Relaxed structures: F-43m GaAs(110) on P-3m1 MgO2H2(0001)

3 cells of GaAs(110) on 8 of MgO2H2(0001), with [001] along [1-100]; the film is strained by +4.1% and −4.4% in the plane and +0.7% along its normal. The learned potential PET-MAD placed the film on the substrate, for up to three pairs of terminations. DFT then relaxed up to 6 Å on each side of the interface, with the rest of the substrate held and the rest of the film rigid, and the same atoms of each slab alone.

The interface (36 As, 36 Ga, 64 H, 32 Mg and 64 O atoms), relaxed in r2SCAN+rVV10:
232
Lattice="0 5.4035 0 -12.4789 0 0 0 0 56" pbc="T T F"
H -10.908 0.891 6.581
H -7.788 0.891 6.581
H -4.668 0.891 6.581
H -1.549 0.891 6.581
H -12.468 3.593 6.581
H -9.348 3.593 6.581
H -6.228 3.593 6.581
H -3.109 3.593 6.581
O -10.914 0.896 7.536
O -7.794 0.896 7.536
O -4.675 0.896 7.536
O -1.555 0.896 7.536
O -12.474 3.598 7.536
O -9.354 3.598 7.536
O -6.234 3.598 7.536
O -3.115 3.598 7.536
Mg -10.914 2.698 8.56
Mg -7.795 2.698 8.56
Mg -4.675 2.698 8.56
Mg -1.555 2.698 8.56
Mg -12.474 5.399 8.56
Mg -9.355 5.399 8.56
Mg -6.235 5.399 8.56
Mg -3.115 5.399 8.56
O -12.472 1.796 9.606
O -9.353 1.796 9.606
O -6.233 1.796 9.606
O -3.113 1.796 9.606
O -10.912 4.498 9.606
O -7.793 4.498 9.606
O -4.673 4.498 9.606
O -1.553 4.498 9.606
H -12.477 1.798 10.565
H -9.357 1.798 10.565
H -6.237 1.798 10.565
H -3.118 1.798 10.565
H -10.917 4.5 10.565
H -7.797 4.5 10.565
H -4.678 4.5 10.565
H -1.558 4.5 10.565
H -10.919 0.901 11.186
H -7.799 0.901 11.186
H -4.68 0.901 11.186
H -1.56 0.901 11.186
H -9.359 3.602 11.186
H -6.239 3.602 11.186
H -3.12 3.602 11.186
H 0 3.602 11.186
O -10.919 0.901 12.151
O -7.799 0.901 12.151
O -4.68 0.901 12.151
O -1.56 0.901 12.151
O -9.359 3.602 12.151
O -6.239 3.602 12.151
O -3.12 3.602 12.151
O 0 3.602 12.151
Mg -9.359 0 13.189
Mg -6.239 0 13.189
Mg -3.12 0 13.189
Mg 0 0 13.189
Mg -10.919 2.702 13.189
Mg -7.799 2.702 13.189
Mg -4.68 2.702 13.189
Mg -1.56 2.702 13.189
O -9.359 1.801 14.226
O -6.239 1.801 14.226
O -3.12 1.801 14.226
O 0 1.801 14.226
O -10.919 4.503 14.226
O -7.799 4.503 14.226
O -4.68 4.503 14.226
O -1.56 4.503 14.226
H -9.359 1.801 15.191
H -6.239 1.801 15.191
H -3.12 1.801 15.191
H 0 1.801 15.191
H -10.919 4.503 15.191
H -7.799 4.503 15.191
H -4.68 4.503 15.191
H -1.56 4.503 15.191
H -10.919 0.901 15.76
H -7.799 0.901 15.76
H -4.68 0.901 15.76
H -1.56 0.901 15.76
H -9.359 3.602 15.76
H -6.239 3.602 15.76
H -3.12 3.602 15.76
H 0 3.602 15.76
O -10.919 0.901 16.724
O -7.799 0.901 16.724
O -4.68 0.901 16.724
O -1.56 0.901 16.724
O -9.359 3.602 16.724
O -6.239 3.602 16.724
O -3.12 3.602 16.724
O 0 3.602 16.724
Mg -9.359 0 17.762
Mg -6.239 0 17.762
Mg -3.12 0 17.762
Mg 0 0 17.762
Mg -10.919 2.702 17.762
Mg -7.799 2.702 17.762
Mg -4.68 2.702 17.762
Mg -1.56 2.702 17.762
O -9.359 1.801 18.8
O -6.239 1.801 18.8
O -3.12 1.801 18.8
O 0 1.801 18.8
O -10.919 4.503 18.8
O -7.799 4.503 18.8
O -4.68 4.503 18.8
O -1.56 4.503 18.8
H -9.364 1.784 19.761
H -6.225 1.806 19.761
H -3.117 1.81 19.761
H -0.015 1.812 19.761
H -10.903 4.502 19.761
H -7.81 4.508 19.761
H -4.688 4.498 19.761
H -1.557 4.495 19.761
H -10.946 0.894 20.389
H -7.779 0.902 20.389
H -4.667 0.891 20.395
H -1.569 0.887 20.395
H -12.465 3.618 20.392
H -9.354 3.583 20.383
H -6.256 3.611 20.393
H -3.124 3.618 20.395
O -10.924 0.893 21.349
O -7.795 0.895 21.349
O -9.359 3.597 21.343
O -4.677 0.899 21.355
O -1.563 0.898 21.355
O -12.476 3.604 21.352
O -6.243 3.604 21.354
O -3.12 3.606 21.356
Mg -6.24 0.001 22.402
Mg -3.12 0.004 22.408
Mg 0 0 22.403
Mg -10.919 2.693 22.392
Mg -7.801 2.694 22.395
Mg -4.681 2.702 22.393
Mg -1.559 2.701 22.391
Mg -9.36 5.4 22.38
O -9.36 1.79 23.411
O -6.24 1.8 23.425
O -3.12 1.807 23.433
O 0 1.8 23.423
O -10.914 4.496 23.426
O -7.805 4.497 23.427
O -4.681 4.505 23.427
O -1.56 4.504 23.427
H -9.36 1.805 24.368
H -6.19 1.826 24.381
H -3.124 1.838 24.389
H -0.052 1.828 24.378
H -10.851 4.46 24.379
H -7.878 4.467 24.379
H -4.72 4.49 24.382
H -1.52 4.484 24.382
As -9.313 3.132 26.722
As -5.157 3.105 26.724
As -0.991 3.11 26.726
Ga -11.399 4.266 27.368
Ga -7.226 4.265 27.365
Ga -3.076 4.255 27.354
Ga -9.313 1.986 28.906
Ga -5.151 1.979 28.916
Ga -0.997 1.98 28.916
As -11.394 0.639 29.005
As -7.233 0.637 29.003
As -3.074 0.628 28.998
As -9.313 3.312 30.987
As -5.152 3.313 30.989
As -0.994 3.313 30.989
Ga -11.392 4.648 31.025
Ga -7.234 4.648 31.025
Ga -3.073 4.648 31.025
As -11.392 0.632 33.023
As -7.232 0.632 33.023
As -3.073 0.632 33.023
Ga -9.312 1.96 33.023
Ga -5.153 1.96 33.023
Ga -0.993 1.96 33.023
As -9.312 3.333 35.035
As -5.153 3.333 35.035
As -0.993 3.333 35.035
Ga -11.392 4.661 35.035
Ga -7.233 4.661 35.035
Ga -3.073 4.661 35.035
As -11.392 0.632 37.047
As -7.232 0.632 37.047
As -3.073 0.632 37.047
Ga -9.312 1.96 37.047
Ga -5.153 1.96 37.047
Ga -0.993 1.96 37.047
As -9.312 3.333 39.059
As -5.153 3.333 39.059
As -0.993 3.333 39.059
Ga -11.392 4.661 39.059
Ga -7.233 4.661 39.059
Ga -3.073 4.661 39.059
As -11.392 0.632 41.071
As -7.232 0.632 41.071
As -3.073 0.632 41.071
Ga -9.312 1.96 41.072
Ga -5.153 1.96 41.072
Ga -0.993 1.96 41.072
As -9.312 3.333 43.083
As -5.153 3.333 43.083
As -0.993 3.333 43.083
Ga -11.392 4.661 43.084
Ga -7.233 4.661 43.084
Ga -3.073 4.661 43.084
As -11.393 0.606 45.117
As -7.233 0.606 45.117
As -3.074 0.606 45.117
Ga -9.313 1.947 45.084
Ga -5.153 1.947 45.084
Ga -0.994 1.947 45.084
As -9.315 3.335 47.103
As -5.155 3.335 47.103
As -0.996 3.335 47.103
Ga -11.394 4.674 47.2
Ga -7.234 4.674 47.2
Ga -3.075 4.674 47.2
Ga -9.319 1.557 48.742
Ga -5.16 1.557 48.742
Ga -1 1.557 48.742
As -11.399 0.411 49.385
As -7.24 0.411 49.385
As -3.08 0.411 49.385

The strained slab of F-43m GaAs(110) alone (36 As and 36 Ga atoms), relaxed in r2SCAN+rVV10:
72
Lattice="0 5.4035 0 -12.4789 0 0 0 0 35.84" pbc="T T F"
As -9.313 3.116 6.589
As -5.152 3.114 6.588
As -0.994 3.114 6.587
Ga -11.393 4.25 7.245
Ga -7.232 4.25 7.245
Ga -3.073 4.25 7.245
Ga -9.312 1.974 8.773
Ga -5.152 1.973 8.773
Ga -0.992 1.973 8.772
As -11.391 0.63 8.874
As -7.232 0.63 8.874
As -3.072 0.63 8.874
As -9.311 3.306 10.851
As -5.151 3.305 10.851
As -0.992 3.305 10.851
Ga -11.391 4.641 10.893
Ga -7.231 4.641 10.893
Ga -3.072 4.641 10.893
As -11.391 0.625 12.889
As -7.231 0.625 12.889
As -3.071 0.625 12.889
Ga -9.311 1.953 12.89
Ga -5.151 1.953 12.89
Ga -0.992 1.953 12.89
As -9.311 3.327 14.902
As -5.151 3.327 14.902
As -0.991 3.327 14.902
Ga -11.391 4.655 14.902
Ga -7.231 4.655 14.902
Ga -3.072 4.655 14.902
As -11.391 0.625 16.914
As -7.231 0.625 16.914
As -3.071 0.625 16.914
Ga -9.311 1.953 16.914
Ga -5.151 1.953 16.914
Ga -0.992 1.953 16.914
As -9.311 3.327 18.926
As -5.151 3.327 18.926
As -0.991 3.327 18.926
Ga -11.391 4.655 18.926
Ga -7.231 4.655 18.926
Ga -3.072 4.655 18.926
As -11.391 0.625 20.938
As -7.231 0.625 20.938
As -3.071 0.625 20.938
Ga -9.311 1.953 20.938
Ga -5.151 1.953 20.938
Ga -0.992 1.953 20.938
As -9.311 3.327 22.95
As -5.151 3.327 22.95
As -0.991 3.327 22.95
Ga -11.391 4.655 22.95
Ga -7.231 4.655 22.95
Ga -3.072 4.655 22.95
As -11.392 0.599 24.983
As -7.232 0.599 24.983
As -3.072 0.599 24.983
Ga -9.311 1.941 24.951
Ga -5.152 1.941 24.951
Ga -0.992 1.941 24.951
As -9.313 3.328 26.969
As -5.154 3.328 26.969
As -0.994 3.328 26.969
Ga -11.392 4.668 27.066
Ga -7.233 4.668 27.066
Ga -3.073 4.668 27.066
Ga -9.318 1.55 28.608
Ga -5.158 1.55 28.608
Ga -0.999 1.55 28.608
As -11.398 0.404 29.252
As -7.238 0.404 29.252
As -3.079 0.404 29.252
